Relaxed point defects in MgSe (Fm-3m)

Each is one defect in a periodic cell, named by the atoms that it adds and removes. Nearby atoms may have rearranged, and its site needn't be the most stable one. Unless it was free, the lattice is the bulk crystal's, which may come from another functional.

One Se vacancy (Mg64Se63, charge +2), relaxed in r2SCAN:
127
Lattice="-10.9447 0 10.9447 0 10.9447 10.9447 -10.9447 10.9447 0" pbc="T T T"
Se -2.823 2.736 2.734
Mg -0.281 2.736 2.737
Se -5.476 5.468 2.735
Mg -2.76 5.484 2.735
Se -8.208 8.121 2.736
Mg -5.461 8.185 2.735
Mg -8.208 10.664 2.735
Se -10.883 11.006 2.736
Se -8.209 11.006 5.41
Se -10.886 13.681 5.413
Se -5.476 2.736 5.468
Mg -2.76 2.736 5.483
Se -8.209 5.468 5.468
Mg -5.476 5.469 5.467
Se -2.732 5.465 5.464
Mg -0.008 5.481 5.48
Mg -13.681 8.209 5.478
Se -10.937 8.213 5.464
Mg -8.208 8.185 5.483
Se -5.479 8.213 5.464
Mg -2.736 8.208 5.478
Mg -10.953 10.937 5.48
Mg -5.466 10.938 5.478
Se -13.677 10.952 5.464
Mg -8.209 13.681 5.753
Se -8.21 2.736 8.12
Mg -5.46 2.736 8.184
Mg -13.681 5.479 8.208
Se -10.937 5.464 8.212
Mg -8.208 5.484 8.184
Se -5.479 5.465 8.211
Mg -2.736 5.478 8.208
Mg -16.411 8.209 8.207
Se -13.681 8.209 8.208
Mg -10.95 8.209 8.208
Se -8.208 8.209 8.208
Mg -5.466 8.208 8.207
Se -2.736 8.208 8.208
Mg -0.006 8.208 8.208
Mg -13.681 10.939 8.208
Mg -8.208 10.934 8.232
Mg -2.736 10.938 8.208
Se -16.424 10.952 8.211
Se -10.937 10.952 8.204
Se -5.479 10.953 8.203
Se -13.68 13.681 8.208
Mg -10.956 13.681 8.232
Mg -5.461 13.681 8.232
Se -10.937 16.41 8.204
Mg -8.208 16.428 8.232
Se -8.207 13.681 8.296
Mg -8.207 2.736 10.663
Mg -10.951 5.479 10.938
Mg -5.464 5.481 10.935
Mg -13.68 8.209 10.938
Mg -8.208 8.233 10.933
Mg -2.735 8.208 10.938
Mg -16.409 10.937 10.936
Mg -10.94 10.948 10.948
Se -8.208 10.949 10.948
Mg -5.476 10.949 10.947
Mg -0.006 10.938 10.937
Mg -13.657 13.681 10.932
Se -10.941 13.681 10.948
Se -5.476 13.681 10.948
Mg -2.76 13.681 10.933
Mg -10.94 16.414 10.948
Se -8.208 16.413 10.948
Mg -5.475 16.413 10.947
Mg -8.208 19.129 10.933
Se -10.88 2.736 11.008
Se -8.207 5.411 11.005
Se -13.676 5.464 10.951
Se -16.424 8.212 10.951
Se -10.937 8.204 10.952
Se -5.479 8.205 10.951
Se -19.153 11.006 11.005
Se -13.684 10.952 10.952
Se -2.732 10.953 10.951
Se -16.475 13.681 11.002
Mg -8.208 13.681 10.98
Se -13.684 16.41 10.951
Se -10.937 19.158 10.951
Se -10.882 5.411 13.681
Mg -8.208 5.753 13.68
Se -13.681 8.209 13.68
Mg -10.956 8.233 13.681
Mg -5.461 8.233 13.68
Se -8.208 8.296 13.68
Mg -13.657 10.934 13.681
Se -10.94 10.949 13.681
Se -5.476 10.949 13.68
Mg -2.76 10.933 13.68
Se -16.479 11.007 13.68
Mg -8.208 10.981 13.68
Mg -16.136 13.681 13.679
Se -13.593 13.681 13.682
Mg -10.908 13.681 13.68
Se -8.208 13.681 13.68
Mg -5.508 13.681 13.68
Se -16.478 16.356 13.679
Mg -13.657 16.428 13.68
Se -10.941 16.413 13.681
Mg -8.208 16.381 13.68
Mg -10.956 19.129 13.68
Se -13.681 19.153 13.68
Se -10.937 8.205 16.409
Mg -8.209 8.233 16.428
Mg -10.941 10.949 16.413
Se -8.209 10.949 16.412
Mg -5.476 10.948 16.412
Se -13.685 10.953 16.409
Se -16.481 13.681 16.352
Mg -13.656 13.681 16.427
Se -10.94 13.681 16.412
Mg -8.208 13.681 16.38
Se -19.154 16.357 16.356
Mg -16.41 16.424 16.423
Se -13.685 16.409 16.409
Mg -10.941 16.413 16.413
Se -16.424 19.149 16.409
Mg -8.209 10.934 19.129
Mg -10.955 13.681 19.128
Se -16.424 16.409 19.148
Se -10.937 10.953 19.157
Se -13.681 13.681 19.153
Se -19.153 19.153 19.153

One Mg vacancy (Mg63Se64, charge -2), relaxed in r2SCAN:
127
Lattice="-10.9447 0 10.9447 0 10.9447 10.9447 -10.9447 10.9447 0" pbc="T T T"
Mg -2.666 2.666 0.001
Mg -5.472 5.472 0
Mg -8.278 8.278 -0.001
Mg -2.667 0 2.667
Se -2.744 2.744 2.744
Mg -0.001 2.667 2.667
Se -5.473 5.473 2.745
Se -8.202 8.202 2.743
Mg -10.945 8.278 2.666
Mg -8.279 10.945 2.665
Se -10.946 10.945 2.831
Mg -10.944 10.944 5.446
Mg -5.472 0 5.472
Se -5.472 2.746 5.472
Mg -10.944 5.472 5.472
Se -8.2 5.473 5.472
Mg -5.472 5.474 5.472
Se -2.745 5.473 5.473
Mg 0 5.472 5.472
Mg -13.673 8.215 5.465
Se -10.944 8.191 5.47
Mg -8.216 8.216 5.464
Se -5.472 8.201 5.472
Se -13.697 10.945 5.47
Se -8.191 10.945 5.47
Mg -5.472 10.944 5.472
Mg -13.673 13.674 5.465
Se -10.944 13.698 5.47
Mg -8.215 13.673 5.464
Se -8.2 2.744 8.201
Mg -13.673 5.464 8.216
Se -10.944 5.47 8.192
Mg -8.215 5.465 8.215
Se -5.472 5.473 8.2
Mg -16.424 8.215 8.216
Se -13.682 8.207 8.207
Mg -10.944 8.194 8.194
Se -8.206 8.207 8.207
Mg -5.464 8.216 8.215
Se -2.743 8.201 8.202
Se -16.419 10.944 8.192
Mg -13.695 10.944 8.194
Se -10.946 10.945 8.21
Mg -8.195 10.944 8.195
Se -5.47 10.945 8.191
Mg -16.424 13.674 8.216
Se -13.682 13.682 8.207
Mg -10.944 13.695 8.195
Se -8.206 13.682 8.207
Mg -5.464 13.673 8.216
Mg -13.673 16.424 8.216
Se -10.944 16.419 8.192
Mg -8.215 16.424 8.216
Mg -8.277 0 8.277
Mg -10.943 2.666 8.278
Mg 0.001 8.278 8.278
Mg -2.665 10.944 8.279
Mg -8.278 2.666 10.944
Se -10.944 2.831 10.945
Mg -10.945 5.446 10.945
Se -13.698 5.47 10.945
Se -8.192 5.47 10.944
Mg -5.472 5.472 10.945
Se -16.419 8.191 10.945
Mg -13.695 8.195 10.945
Se -10.944 8.21 10.945
Mg -8.194 8.194 10.944
Se -5.47 8.192 10.944
Mg -2.666 8.278 10.945
Se -19.058 10.945 10.943
Mg -16.443 10.945 10.945
Se -13.679 10.945 10.943
Mg -10.945 10.945 10.945
Se -8.21 10.944 10.946
Mg -5.446 10.945 10.944
Se -2.83 10.944 10.946
Se -16.419 13.698 10.945
Mg -13.694 13.695 10.945
Se -10.945 13.679 10.944
Mg -8.194 13.695 10.944
Se -5.47 13.698 10.944
Se -13.698 16.419 10.945
Mg -10.944 16.444 10.945
Se -8.191 16.419 10.944
Se -10.944 19.058 10.944
Mg -13.674 5.465 13.674
Se -10.945 5.47 13.698
Mg -8.216 5.465 13.673
Mg -16.425 8.216 13.674
Se -13.683 8.207 13.683
Mg -10.945 8.194 13.695
Se -8.207 8.207 13.682
Mg -5.465 8.215 13.673
Se -16.419 10.945 13.699
Mg -13.694 10.945 13.694
Se -10.943 10.944 13.679
Mg -8.194 10.945 13.695
Se -5.47 10.945 13.697
Se -19.146 13.688 13.688
Mg -16.424 13.673 13.674
Se -13.682 13.682 13.683
Mg -10.944 13.695 13.695
Se -8.207 13.683 13.682
Mg -5.465 13.674 13.673
Se -16.417 16.416 13.69
Mg -13.673 16.424 13.674
Se -10.944 16.419 13.698
Mg -8.216 16.425 13.673
Se -13.688 19.146 13.688
Mg -13.674 8.216 16.425
Se -10.945 8.192 16.419
Mg -8.216 8.215 16.424
Se -13.698 10.945 16.419
Mg -10.945 10.945 16.443
Se -8.192 10.944 16.42
Se -16.417 13.688 16.417
Mg -13.673 13.673 16.425
Se -10.945 13.698 16.419
Mg -8.216 13.674 16.424
Se -19.144 16.416 16.417
Mg -16.417 16.415 16.417
Se -13.689 16.416 16.418
Se -16.417 19.143 16.417
Se -10.943 10.944 19.058
Se -13.687 13.688 19.147
Se -16.416 16.416 19.145
Se -19.146 19.146 19.146
